Relaxed structures: P63mc MoN(11-20) on I41/amd ZrSiO4(110)

1 cell of MoN(11-20) on 2 of ZrSiO4(110), with [0001] along [1-1-1]; the film is strained by +5.0% and −4.8% in the plane and +0.5% along its normal. The learned potential PET-MAD placed the film on the substrate, for up to three pairs of terminations. DFT then relaxed up to 6 Å on each side of the interface, with the rest of the substrate held and the rest of the film rigid, and the same atoms of each slab alone.

The interface (40 Mo, 40 N, 64 O, 16 Si and 16 Zr atoms), relaxed in r2SCAN+rVV10:
176
Lattice="5.5484 0 0 0.9175 10.0844 0 0 0 46.08" pbc="T T F"
O 4.196 1.093 6.595
O 4.6 3.938 6.581
O 1.88 6.136 6.595
O 2.284 8.98 6.581
Si 4.391 2.52 7.383
Si 2.075 7.562 7.383
Zr 6.004 5.04 7.626
Zr 3.689 10.082 7.626
O 3.037 2.237 8.326
O 5.733 2.816 8.34
O 0.722 7.279 8.326
O 3.418 7.858 8.34
O 1.321 0.418 9.026
O 1.903 4.628 9.035
O 4.554 5.46 9.026
O 5.136 9.671 9.035
Si 5.547 0.001 9.883
Zr 1.616 2.522 9.855
Si 3.232 5.043 9.883
Zr 4.849 7.564 9.855
O 5.413 1.362 10.743
O 3.372 3.679 10.738
O 3.097 6.404 10.743
O 1.057 8.722 10.738
O 2.636 1.364 11.335
O 0.598 3.677 11.337
O 5.869 6.407 11.335
O 3.831 8.719 11.337
Si 2.774 0 12.203
Zr 4.391 2.521 12.203
Si 0.459 5.042 12.203
Zr 2.075 7.563 12.203
O 4.078 0.438 13.064
O 4.703 4.604 13.064
O 1.763 5.481 13.064
O 2.387 9.646 13.064
O 0.312 2.083 13.677
O 2.921 2.959 13.677
O 3.545 7.125 13.677
O 6.154 8.002 13.677
Zr 0 0 14.538
Si 1.616 2.521 14.538
Zr 3.233 5.042 14.538
Si 4.849 7.563 14.538
O 1.762 1.153 15.4
O 1.471 3.889 15.4
O 4.995 6.195 15.4
O 4.704 8.932 15.4
O 4.537 1.153 16.012
O 4.245 3.889 16.012
O 2.221 6.195 16.012
O 1.929 8.932 16.012
Zr 2.774 0 16.874
Si 4.391 2.521 16.874
Zr 0.459 5.042 16.874
Si 2.075 7.563 16.874
O 3.086 2.083 17.735
O 5.695 2.959 17.735
O 0.771 7.125 17.735
O 3.38 8.002 17.735
O 1.304 0.438 18.348
O 1.929 4.604 18.348
O 4.537 5.481 18.348
O 5.162 9.646 18.348
Si 0 0 19.209
Zr 1.616 2.521 19.209
Si 3.233 5.042 19.209
Zr 4.849 7.563 19.209
O 5.402 1.363 20.084
O 3.374 3.679 20.084
O 3.08 6.413 20.061
O 1.068 8.715 20.065
O 2.625 1.387 20.706
O 0.6 3.659 20.696
O 5.831 6.398 20.666
O 3.862 8.733 20.665
Si 2.802 0.005 21.536
Si 5.976 5.037 21.533
Zr 2.075 7.559 21.523
Zr 4.386 2.526 21.586
O 4.097 0.46 22.399
O 4.692 4.577 22.406
O 1.744 5.501 22.361
O 2.407 9.624 22.373
O 3.511 7.205 23.02
O 6.201 7.91 23.042
O 0.281 2.098 23.144
O 2.929 2.947 23.155
Zr 3.127 5.052 23.809
Zr 1.002 10.079 23.796
Si 4.85 7.543 23.911
Si 1.602 2.527 24.049
O 4.889 9.029 24.633
O 1.792 1.046 24.736
O 1.391 4.002 24.744
O 4.8 6.104 24.683
N 3.23 3.475 26.593
Mo 2.064 5.108 26.558
Mo 4.809 5.116 26.633
N 3.524 8.405 26.645
Mo 5.038 9.701 26.613
Mo 1.351 0.031 26.661
N 5.634 1.553 26.668
N 0.741 6.61 26.675
Mo 4.508 2.667 27.77
Mo 2.18 7.475 27.793
N 3.096 0.818 27.867
N 0.558 4.127 27.895
Mo 1.668 2.36 27.971
N 3.467 5.862 27.973
Mo 4.952 7.549 27.976
N 0.975 9.231 27.957
Mo 1.506 0.106 29.308
N 3.204 3.249 29.341
Mo 4.688 4.834 29.306
N 5.694 1.673 29.378
N 0.718 6.654 29.369
N 3.508 8.367 29.373
Mo 5.154 9.91 29.436
Mo 1.939 5 29.501
Mo 1.732 2.432 30.641
Mo 4.98 7.665 30.732
N 3.533 5.799 30.816
N 1.067 9.202 30.823
N 2.968 0.816 30.851
Mo 4.544 2.61 30.916
N 0.509 4.195 30.859
Mo 2.137 7.356 30.86
N 0.277 1.623 32.225
Mo 1.974 5.134 32.194
N 6.123 6.689 32.25
N 3.642 8.309 32.224
Mo 5.125 9.897 32.158
N 3.042 3.312 32.251
Mo 4.689 4.85 32.345
Mo 2.392 10.041 32.413
Mo 2.17 7.49 33.537
Mo 4.537 2.608 33.601
N 3.084 0.77 33.691
N 0.615 4.148 33.708
N 3.392 5.845 33.731
N 0.93 9.222 33.724
Mo 1.704 2.334 33.764
Mo 4.988 7.641 33.794
Mo 1.522 0.083 35.083
N 5.684 1.64 35.12
N 3.175 3.274 35.102
Mo 4.681 4.853 35.062
N 0.707 6.654 35.116
N 3.494 8.326 35.145
Mo 5.143 9.868 35.243
Mo 1.945 5.004 35.319
Mo 1.707 2.448 36.455
Mo 4.954 7.61 36.543
N 2.98 0.812 36.584
Mo 4.527 2.57 36.599
N 0.442 4.19 36.628
N 3.529 5.785 36.611
Mo 2.129 7.362 36.581
N 1.061 9.181 36.628
N 0.293 1.576 37.923
N 3.135 3.322 38.006
Mo 1.971 5.047 37.965
N 3.514 8.375 37.972
Mo 5.124 9.935 37.983
N 6.127 6.599 38.053
Mo 4.693 4.875 38.292
Mo 2.314 10.019 38.456
Mo 1.72 2.419 39.186
Mo 4.499 2.386 39.204
Mo 2.158 7.412 39.193
Mo 4.939 7.653 39.276
N 3.466 5.957 39.405
N 3.053 0.908 39.463
N 0.453 3.931 39.458
N 0.856 9.031 39.498

The strained slab of P63mc MoN(11-20) alone (40 Mo and 40 N atoms), relaxed in r2SCAN+rVV10:
80
Lattice="5.5484 0 0 0.9175 10.0844 0 0 0 26.88" pbc="T T F"
N 5.664 1.543 7.049
N 3.077 3.491 7.018
N 3.527 8.449 6.967
Mo 1.813 5.176 7.13
N 6.054 6.583 7.06
Mo 1.283 0.03 7.222
Mo 4.579 4.838 7.166
Mo 4.979 9.719 7.162
Mo 4.439 2.575 8.203
Mo 2.094 7.467 8.157
N 3.049 0.878 8.303
Mo 1.624 2.4 8.413
N 0.55 4.167 8.393
N 0.951 9.194 8.445
N 3.428 5.911 8.461
Mo 4.862 7.556 8.474
Mo 1.452 0.13 9.8
N 5.623 1.688 9.81
N 3.158 3.271 9.801
Mo 4.632 4.836 9.763
N 0.666 6.677 9.811
N 3.423 8.368 9.818
Mo 5.087 9.902 9.86
Mo 1.896 5.035 9.952
Mo 1.676 2.453 11.092
Mo 4.921 7.674 11.186
N 2.907 0.819 11.311
N 0.448 4.203 11.31
N 3.482 5.81 11.273
Mo 2.086 7.377 11.322
N 1 9.225 11.274
Mo 4.489 2.623 11.379
Mo 5.068 9.909 12.621
N 0.22 1.635 12.687
N 2.986 3.325 12.713
Mo 1.918 5.146 12.657
N 6.066 6.702 12.712
N 3.586 8.322 12.687
Mo 4.632 4.862 12.808
Mo 2.335 10.053 12.876
Mo 2.113 7.503 14
Mo 4.48 2.621 14.063
N 3.027 0.783 14.153
Mo 1.647 2.347 14.227
N 0.559 4.16 14.171
N 3.335 5.858 14.194
N 0.873 9.234 14.187
Mo 4.931 7.653 14.257
Mo 1.465 0.095 15.545
Mo 4.625 4.865 15.524
N 5.628 1.652 15.582
N 3.119 3.287 15.565
N 0.65 6.666 15.578
N 3.437 8.339 15.608
Mo 5.086 9.88 15.706
Mo 1.888 5.016 15.782
Mo 1.651 2.46 16.917
N 2.923 0.825 17.047
Mo 2.072 7.375 17.043
Mo 4.898 7.623 17.006
Mo 4.471 2.582 17.061
N 0.385 4.203 17.091
N 3.472 5.797 17.073
N 1.005 9.193 17.09
N 0.236 1.589 18.386
Mo 1.915 5.059 18.428
N 3.457 8.387 18.434
Mo 5.067 9.948 18.446
N 3.079 3.334 18.468
N 6.071 6.612 18.515
Mo 4.636 4.887 18.755
Mo 2.257 10.031 18.918
Mo 1.663 2.432 19.649
Mo 4.442 2.399 19.667
Mo 2.101 7.424 19.656
Mo 4.882 7.665 19.738
N 2.996 0.92 19.925
N 0.396 3.943 19.921
N 3.409 5.97 19.867
N 6.347 9.044 19.96

The interface (40 Mo, 40 N, 64 O, 16 Si and 16 Zr atoms), relaxed in r2SCAN+rVV10:
176
Lattice="5.5484 0 0 0.9175 10.0844 0 0 0 46.08" pbc="T T F"
O 4.196 1.093 6.576
O 4.6 3.938 6.561
O 1.88 6.136 6.576
O 2.284 8.98 6.561
Si 4.391 2.52 7.364
Si 2.075 7.562 7.364
Zr 6.004 5.04 7.606
Zr 3.689 10.082 7.606
O 3.037 2.237 8.306
O 5.733 2.816 8.321
O 0.722 7.279 8.306
O 3.418 7.858 8.321
O 1.321 0.418 9.007
O 1.903 4.628 9.016
O 4.554 5.46 9.007
O 5.136 9.671 9.016
Zr 1.616 2.522 9.835
Zr 4.849 7.564 9.835
Si 5.547 0.001 9.863
Si 3.232 5.043 9.863
O 5.413 1.362 10.723
O 3.372 3.679 10.718
O 3.097 6.404 10.723
O 1.057 8.722 10.718
O 2.636 1.364 11.316
O 0.598 3.677 11.318
O 5.869 6.407 11.316
O 3.831 8.719 11.318
Si 2.774 0 12.184
Zr 4.391 2.521 12.184
Si 0.459 5.042 12.184
Zr 2.075 7.563 12.184
O 4.078 0.438 13.045
O 4.703 4.604 13.045
O 1.763 5.481 13.045
O 2.387 9.646 13.045
O 0.312 2.083 13.658
O 2.921 2.959 13.658
O 3.545 7.125 13.658
O 6.154 8.002 13.658
Zr 0 0 14.519
Si 1.616 2.521 14.519
Zr 3.233 5.042 14.519
Si 4.849 7.563 14.519
O 1.762 1.153 15.38
O 1.471 3.889 15.38
O 4.995 6.195 15.38
O 4.704 8.932 15.38
O 4.537 1.153 15.993
O 4.245 3.889 15.993
O 2.221 6.195 15.993
O 1.929 8.932 15.993
Zr 2.774 0 16.854
Si 4.391 2.521 16.854
Zr 0.459 5.042 16.854
Si 2.075 7.563 16.854
O 3.086 2.083 17.716
O 5.695 2.959 17.716
O 0.771 7.125 17.716
O 3.38 8.002 17.716
O 1.304 0.438 18.328
O 1.929 4.604 18.328
O 4.537 5.481 18.328
O 5.162 9.646 18.328
Si 0 0 19.19
Zr 1.616 2.521 19.19
Si 3.233 5.042 19.19
Zr 4.849 7.563 19.19
O 3.082 6.412 20.047
O 1.069 8.715 20.045
O 5.404 1.363 20.063
O 3.378 3.677 20.061
O 5.839 6.398 20.646
O 3.864 8.726 20.649
O 2.627 1.379 20.676
O 0.608 3.66 20.68
Si 2.798 0.003 21.517
Si 5.983 5.039 21.515
Zr 2.076 7.565 21.51
Zr 4.391 2.518 21.557
O 4.082 0.462 22.389
O 4.69 4.583 22.379
O 1.745 5.505 22.354
O 2.405 9.622 22.353
O 3.505 7.2 23.029
O 6.185 7.926 23.014
O 0.287 2.107 23.11
O 2.941 2.945 23.102
Zr 3.159 5.05 23.781
Zr 0.995 10.069 23.788
Si 4.852 7.563 23.907
Si 1.614 2.531 23.997
O 4.822 6.088 24.639
O 1.787 1.067 24.715
O 1.456 4.003 24.705
O 4.88 9.01 24.672
Mo 1.221 0.049 26.559
Mo 1.867 4.982 26.641
Mo 4.671 5.384 26.613
Mo 4.918 9.923 26.603
N 3.17 3.452 26.731
N 0.7 6.706 26.661
N 3.36 8.522 26.707
N 5.615 1.616 26.774
Mo 1.615 2.699 27.828
Mo 4.757 7.57 27.79
N 2.805 0.915 27.869
N 5.727 4.24 27.924
N 3.2 5.895 27.928
N 6.314 9.267 27.931
Mo 4.351 2.457 28.04
Mo 2 7.612 28.145
Mo 4.124 0.191 29.34
Mo 1.75 5.011 29.27
N 6.065 6.759 29.444
N 3.589 8.399 29.425
N 0.213 1.699 29.463
N 2.929 3.366 29.479
Mo 4.554 5.135 29.481
Mo 2.197 9.964 29.458
Mo 4.261 2.426 30.741
N 2.763 0.801 30.825
N 5.866 4.205 30.818
Mo 2.02 7.723 30.786
N 3.099 5.886 30.851
N 6.199 9.293 30.86
Mo 1.522 2.553 31.039
Mo 4.726 7.427 30.956
Mo 2.212 10.078 32.149
Mo 4.579 5.196 32.212
N 5.603 1.725 32.336
N 3.126 3.358 32.302
N 0.657 6.735 32.319
N 3.434 8.433 32.342
Mo 4.112 0.144 32.405
Mo 1.746 4.921 32.376
N 2.626 0.858 33.744
Mo 1.558 2.679 33.688
N 5.706 4.234 33.743
N 3.226 5.854 33.718
Mo 4.709 7.442 33.652
N 6.326 9.252 33.718
Mo 4.272 2.395 33.839
Mo 1.975 7.586 33.906
Mo 4.115 0.152 35.115
Mo 1.729 5.001 35.062
N 0.177 1.694 35.187
N 2.991 3.376 35.198
N 6.067 6.765 35.218
N 3.572 8.384 35.2
Mo 4.559 5.185 35.306
Mo 2.205 9.968 35.304
Mo 4.275 2.426 36.579
Mo 1.553 2.554 36.624
N 5.795 4.152 36.594
Mo 2.014 7.676 36.574
N 2.777 0.786 36.652
N 3.111 5.882 36.688
Mo 4.734 7.425 36.691
N 6.163 9.264 36.654
N 5.633 1.653 38.037
N 3.019 3.423 38
Mo 4.583 5.103 38.03
N 0.668 6.673 38.04
Mo 2.175 10.002 37.976
N 3.558 8.47 38.127
Mo 4.101 0.102 38.343
Mo 1.86 5.043 38.536
Mo 1.532 2.535 39.196
Mo 4.31 2.557 39.294
Mo 4.774 7.414 39.315
Mo 1.997 7.651 39.281
N 6.244 9.115 39.443
N 5.756 4.057 39.518
N 2.821 1.068 39.551
N 3.308 6.026 39.557

The strained slab of P63mc MoN(11-20) alone (40 Mo and 40 N atoms), relaxed in r2SCAN+rVV10:
80
Lattice="5.5484 0 0 0.9175 10.0844 0 0 0 26.88" pbc="T T F"
N 5.682 1.571 6.974
N 6.142 6.578 6.989
Mo 4.21 0.258 7.148
N 3.149 3.455 7.092
Mo 4.665 5.253 7.146
N 3.557 8.496 7.069
Mo 1.844 4.905 7.169
Mo 2.365 9.991 7.183
Mo 1.546 2.57 8.086
Mo 4.777 7.485 8.203
N 6.214 9.145 8.288
N 2.695 0.855 8.415
Mo 4.334 2.456 8.44
N 5.763 4.134 8.397
N 3.194 5.897 8.368
Mo 2.03 7.606 8.527
Mo 1.766 4.988 9.719
Mo 4.162 0.159 9.771
N 0.236 1.671 9.812
N 6.091 6.76 9.846
N 3.605 8.357 9.827
Mo 2.247 9.949 9.83
N 3.03 3.394 9.871
Mo 4.58 5.136 9.863
Mo 4.288 2.382 11.147
N 2.775 0.762 11.235
N 5.861 4.167 11.231
Mo 2.025 7.696 11.175
N 3.109 5.849 11.26
N 6.213 9.264 11.259
Mo 1.543 2.527 11.439
Mo 4.729 7.386 11.358
Mo 4.591 5.161 12.623
Mo 2.225 10.043 12.559
N 5.616 1.69 12.746
N 3.139 3.323 12.712
N 0.67 6.701 12.73
Mo 4.125 0.109 12.816
Mo 1.759 4.887 12.786
N 3.446 8.398 12.753
Mo 1.571 2.645 14.098
N 3.239 5.82 14.128
Mo 4.721 7.408 14.062
N 6.339 9.218 14.129
N 2.639 0.823 14.155
Mo 4.285 2.361 14.249
N 5.719 4.2 14.154
Mo 1.988 7.551 14.317
Mo 4.127 0.118 15.525
Mo 1.742 4.966 15.473
N 0.19 1.659 15.597
N 3.004 3.342 15.608
N 6.079 6.73 15.628
N 3.584 8.35 15.611
Mo 4.572 5.15 15.717
Mo 2.218 9.934 15.715
Mo 4.288 2.392 16.989
Mo 1.566 2.52 17.035
N 5.808 4.118 17.004
Mo 2.027 7.641 16.985
N 2.789 0.752 17.063
N 3.124 5.848 17.098
Mo 4.747 7.391 17.101
N 6.176 9.23 17.065
N 5.646 1.619 18.448
N 3.032 3.389 18.411
Mo 4.596 5.068 18.44
Mo 2.188 9.967 18.387
N 0.681 6.638 18.451
N 3.571 8.435 18.538
Mo 4.114 0.068 18.754
Mo 1.873 5.008 18.947
Mo 1.544 2.5 19.607
Mo 4.323 2.522 19.705
Mo 4.786 7.379 19.725
Mo 2.01 7.617 19.691
N 5.769 4.022 19.928
N 6.257 9.081 19.854
N 2.833 1.034 19.962
N 3.321 5.992 19.968

The interface (40 Mo, 40 N, 64 O, 16 Si and 16 Zr atoms), relaxed in r2SCAN+rVV10:
176
Lattice="5.5484 0 0 0.9175 10.0844 0 0 0 48" pbc="T T F"
O 4.196 1.093 7.148
O 4.6 3.938 7.134
O 1.88 6.136 7.148
O 2.284 8.98 7.134
Si 4.391 2.52 7.936
Si 2.075 7.562 7.936
Zr 6.004 5.04 8.179
Zr 3.689 10.082 8.179
O 3.037 2.237 8.879
O 5.733 2.816 8.893
O 0.722 7.279 8.879
O 3.418 7.858 8.893
O 1.321 0.418 9.579
O 1.903 4.628 9.588
O 4.554 5.46 9.579
O 5.136 9.671 9.588
Si 5.547 0.001 10.436
Zr 1.616 2.522 10.408
Si 3.232 5.043 10.436
Zr 4.849 7.564 10.408
O 5.413 1.362 11.296
O 3.372 3.679 11.291
O 3.097 6.404 11.296
O 1.057 8.722 11.291
O 2.636 1.364 11.888
O 0.598 3.677 11.89
O 5.869 6.407 11.888
O 3.831 8.719 11.89
Si 2.774 0 12.756
Zr 4.391 2.521 12.756
Si 0.459 5.042 12.756
Zr 2.075 7.563 12.756
O 4.078 0.438 13.617
O 4.703 4.604 13.617
O 1.763 5.481 13.617
O 2.387 9.646 13.617
O 0.312 2.083 14.23
O 2.921 2.959 14.23
O 3.545 7.125 14.23
O 6.154 8.002 14.23
Zr 0 0 15.091
Si 1.616 2.521 15.091
Zr 3.233 5.042 15.091
Si 4.849 7.563 15.091
O 1.762 1.153 15.953
O 1.471 3.889 15.953
O 4.995 6.195 15.953
O 4.704 8.932 15.953
O 4.537 1.153 16.566
O 4.245 3.889 16.566
O 2.221 6.195 16.566
O 1.929 8.932 16.566
Zr 2.774 0 17.427
Si 4.391 2.521 17.427
Zr 0.459 5.042 17.427
Si 2.075 7.563 17.427
O 3.086 2.083 18.288
O 5.695 2.959 18.288
O 0.771 7.125 18.288
O 3.38 8.002 18.288
O 1.304 0.438 18.901
O 1.929 4.604 18.901
O 4.537 5.481 18.901
O 5.162 9.646 18.901
Si 0 0 19.762
Zr 1.616 2.521 19.762
Si 3.233 5.042 19.762
Zr 4.849 7.563 19.762
O 5.403 1.366 20.629
O 3.376 3.68 20.632
O 3.092 6.405 20.631
O 1.066 8.719 20.629
O 2.63 1.363 21.229
O 0.614 3.678 21.234
O 5.848 6.412 21.229
O 3.841 8.714 21.234
Zr 4.376 2.521 22.113
Si 0.461 5.046 22.086
Zr 2.091 7.569 22.1
Si 3.696 10.083 22.084
O 4.091 0.421 22.941
O 2.391 9.654 22.95
O 4.709 4.591 22.956
O 1.751 5.51 22.95
O 0.292 2.103 23.566
O 2.948 2.821 23.65
O 6.214 7.965 23.575
O 3.55 7.261 23.677
Zr 3.278 5.154 24.352
Zr 6.46 10.074 24.358
Si 1.603 2.426 24.505
Si 4.927 7.609 24.546
O 1.527 3.856 25.302
O 4.952 6.163 25.291
O 1.451 1.07 25.415
O 5.041 8.998 25.383
Mo 5.744 4.7 26.793
N 1.797 6.072 26.79
N 4.326 2.864 26.9
Mo 2.974 4.296 26.929
Mo 5.422 1.75 28.143
N 1.322 3.508 28.09
N 4.313 5.374 28.098
N 3.905 0.292 28.186
Mo 2.775 2.058 28.241
Mo 5.92 6.853 28.189
N 1.779 8.623 28.203
Mo 3.06 7.098 28.262
Mo 3.422 9.462 29.209
Mo 5.743 4.581 29.458
N 1.307 1.118 29.594
N 4.317 2.771 29.552
Mo 2.945 4.381 29.602
N 1.764 6.133 29.578
N 4.617 7.846 29.59
Mo 6.199 9.628 29.653
Mo 5.87 6.858 30.924
N 3.77 0.265 30.981
Mo 2.726 2.102 30.95
N 1.337 3.654 30.987
N 4.388 5.238 30.974
N 1.885 8.618 30.997
Mo 5.454 1.791 31.058
Mo 3.141 7.015 31.091
Mo 2.908 4.425 32.311
Mo 6.178 9.639 32.34
N 4.741 7.799 32.435
N 1.355 1.092 32.452
N 4.131 2.79 32.475
Mo 5.727 4.585 32.538
N 1.67 6.166 32.469
Mo 3.361 9.363 32.508
Mo 5.406 1.799 33.785
Mo 3.173 7.121 33.82
N 3.923 0.211 33.851
N 1.475 3.609 33.851
N 4.241 5.299 33.877
N 1.773 8.676 33.876
Mo 2.672 1.943 34.039
Mo 5.887 6.837 33.971
Mo 5.735 4.595 35.227
Mo 3.369 9.477 35.164
N 4.282 2.757 35.317
N 1.814 6.134 35.334
N 1.211 1.124 35.351
Mo 2.902 4.321 35.391
N 4.59 7.832 35.357
Mo 6.186 9.627 35.42
Mo 2.711 2.045 36.7
N 4.346 5.26 36.746
Mo 5.873 6.845 36.691
N 1.919 8.662 36.738
N 3.8 0.24 36.759
Mo 5.441 1.762 36.826
N 1.325 3.623 36.766
Mo 3.176 7.065 36.882
Mo 2.875 4.381 38.144
N 1.349 1.064 38.225
N 4.226 2.791 38.178
N 1.656 6.109 38.166
N 4.683 7.801 38.237
Mo 6.156 9.629 38.206
Mo 5.686 4.545 38.257
Mo 3.297 9.315 38.384
N 3.872 0.333 39.514
Mo 5.418 1.842 39.51
Mo 3.043 7.006 39.473
N 1.716 8.523 39.534
Mo 2.829 2.045 39.578
N 1.373 3.52 39.641
Mo 5.929 6.806 39.642
N 4.286 5.33 39.655
Mo 2.946 4.293 40.83
N 4.306 2.86 40.921
Mo 5.744 4.582 40.87
N 1.729 5.994 40.948

The strained slab of P63mc MoN(11-20) alone (40 Mo and 40 N atoms), relaxed in r2SCAN+rVV10:
80
Lattice="5.5484 0 0 0.9175 10.0844 0 0 0 28" pbc="T T F"
N 1.675 6.079 6.851
N 4.357 2.919 7.04
Mo 5.819 4.735 7.04
Mo 3.11 4.416 7.061
Mo 2.963 6.972 8.065
Mo 5.513 1.807 8.248
N 1.439 3.523 8.154
N 4.079 0.34 8.261
N 4.336 5.402 8.338
Mo 2.862 2.089 8.412
Mo 5.864 6.952 8.418
N 1.902 8.592 8.389
Mo 3.583 9.508 9.186
Mo 5.801 4.617 9.64
N 1.402 1.088 9.712
N 4.418 2.805 9.721
Mo 2.978 4.348 9.723
N 1.87 6.134 9.695
N 4.625 7.876 9.794
Mo 6.296 9.601 9.802
N 3.865 0.265 11.111
Mo 2.801 2.085 11.092
N 1.408 3.647 11.133
N 4.437 5.23 11.136
Mo 5.943 6.874 11.062
Mo 5.532 1.768 11.193
N 1.931 8.571 11.176
Mo 3.206 6.984 11.331
Mo 2.973 4.407 12.476
Mo 6.241 9.627 12.499
N 1.414 1.07 12.609
N 4.191 2.767 12.632
N 1.729 6.144 12.625
N 4.8 7.777 12.591
Mo 5.787 4.563 12.695
Mo 3.421 9.341 12.665
Mo 5.465 1.777 13.941
N 3.983 0.189 14.007
N 1.534 3.587 14.008
N 4.3 5.277 14.034
Mo 3.232 7.098 13.977
N 1.832 8.654 14.033
Mo 5.947 6.814 14.128
Mo 2.732 1.921 14.196
Mo 3.428 9.455 15.32
Mo 5.794 4.573 15.383
N 1.27 1.102 15.507
N 4.342 2.735 15.473
Mo 2.962 4.298 15.547
N 1.873 6.112 15.491
N 4.649 7.81 15.514
Mo 6.245 9.605 15.577
Mo 5.933 6.822 16.847
N 3.859 0.218 16.915
Mo 2.771 2.022 16.856
N 1.384 3.601 16.922
N 4.405 5.238 16.903
N 1.978 8.64 16.894
Mo 5.5 1.74 16.982
Mo 3.235 7.043 17.038
N 4.285 2.769 18.335
Mo 2.934 4.359 18.3
N 1.715 6.086 18.322
N 1.408 1.042 18.382
Mo 5.746 4.522 18.413
N 4.742 7.779 18.394
Mo 6.215 9.607 18.362
Mo 3.356 9.293 18.541
Mo 3.103 6.984 19.629
N 3.931 0.311 19.67
Mo 5.478 1.82 19.667
Mo 2.889 2.023 19.734
N 1.776 8.501 19.691
N 1.433 3.498 19.798
N 4.345 5.307 19.811
Mo 5.989 6.784 19.798
Mo 3.005 4.271 20.986
Mo 5.803 4.56 21.026
N 4.365 2.838 21.077
N 1.788 5.972 21.105
